Relaxed crystal structures

BiGaSe3 (Ama2), relaxed in rev-vdW-DF2:
{"group": "Ama2", "cell": {"a": 4.049, "b": 22.172, "c": 6.523}, "sites": [["Bi", "4b", 0.25, 0.1615, 0], ["Ga", "4b", 0.25, 0.3847, 0.0496], ["Se", "4b", 0.25, 0.0663, 0.7093], ["Se", "4b", 0.25, 0.2858, 0.2138], ["Se", "4b", 0.25, 0.4136, 0.6956]]}

BiAlO3 (R3c), relaxed in rev-vdW-DF2:
{"group": "R3c", "cell": {"a": 5.392, "c": 13.32}, "sites": [["Bi", "6a", 0, 0, 0], ["Al", "6a", 0, 0, 0.2283], ["O", "18b", 0.1266, 0.3435, 0.301]]}

TlAsO3 (R-3), relaxed in rev-vdW-DF2:
{"group": "R-3", "cell": {"a": 4.943, "c": 23.479}, "sites": [["Tl", "6c", 0, 0, 0.1146], ["As", "6c", 0, 0, 0.3333], ["O", "18f", 0.0001, 0.384, 0.0447]]}

AlAsO3 (R-3), relaxed in rev-vdW-DF2:
{"group": "R-3", "cell": {"a": 4.801, "c": 19.107}, "sites": [["Al", "6c", 0, 0, 0.1667], ["As", "6c", 0, 0, 0.4016], ["O", "18f", 0.0003, 0.3391, 0.5547]]}

BiInSe3 (R3m), relaxed in rev-vdW-DF2:
{"group": "R3m", "cell": {"a": 4.082, "c": 28.343}, "sites": [["Bi", "3a", 0, 0, 0], ["In", "3a", 0, 0, 0.1999], ["Se", "3a", 0, 0, 0.39], ["Se", "3a", 0, 0, 0.5958], ["Se", "3a", 0, 0, 0.8196]]}

BiInSe3 (Ama2), relaxed in rev-vdW-DF2:
{"group": "Ama2", "cell": {"a": 4.211, "b": 21.613, "c": 6.846}, "sites": [["Bi", "4b", 0.25, 0.1617, 0], ["In", "4b", 0.25, 0.3786, 0.0466], ["Se", "4b", 0.25, 0.0658, 0.7096], ["Se", "4b", 0.25, 0.2756, 0.254], ["Se", "4b", 0.25, 0.4118, 0.6835]]}

TlBiO3 (R3c), relaxed in rev-vdW-DF2:
{"group": "R3c", "cell": {"a": 6.036, "c": 14.944}, "sites": [["Tl", "6a", 0, 0, 0], ["Bi", "6a", 0, 0, 0.2237], ["O", "18b", 0.0281, 0.2876, 0.1174]]}

TlBiO3 (Pnma), relaxed in rev-vdW-DF2:
{"group": "Pnma", "cell": {"a": 6.28, "b": 8.266, "c": 5.795}, "sites": [["Tl", "4a", 0, 0, 0], ["Bi", "4c", 0.042, 0.25, 0.4885], ["O", "4c", 0.4325, 0.25, 0.6548], ["O", "8d", 0.1778, 0.5617, 0.6568]]}

TlBiO3 (Pna21), relaxed in rev-vdW-DF2:
{"group": "Pna2_1", "cell": {"a": 6.122, "b": 5.799, "c": 8.692}, "sites": [["Tl", "4a", 0.0038, 0.002, 0], ["Bi", "4a", 0.0566, 0.4999, 0.272], ["O", "4a", 0.0699, 0.8702, 0.7371], ["O", "4a", 0.1395, 0.3562, 0.5028], ["O", "4a", 0.2172, 0.2979, 0.8974]]}

AlAsO3 (Pnma), relaxed in rev-vdW-DF2:
{"group": "Pnma", "cell": {"a": 5.525, "b": 7.291, "c": 4.935}, "sites": [["Al", "4b", 0, 0, 0.5], ["As", "4c", -0.0106, 0.25, 0.9852], ["O", "4c", 0.0353, 0.25, 0.3649], ["O", "8d", 0.1912, 0.0586, 0.8394]]}
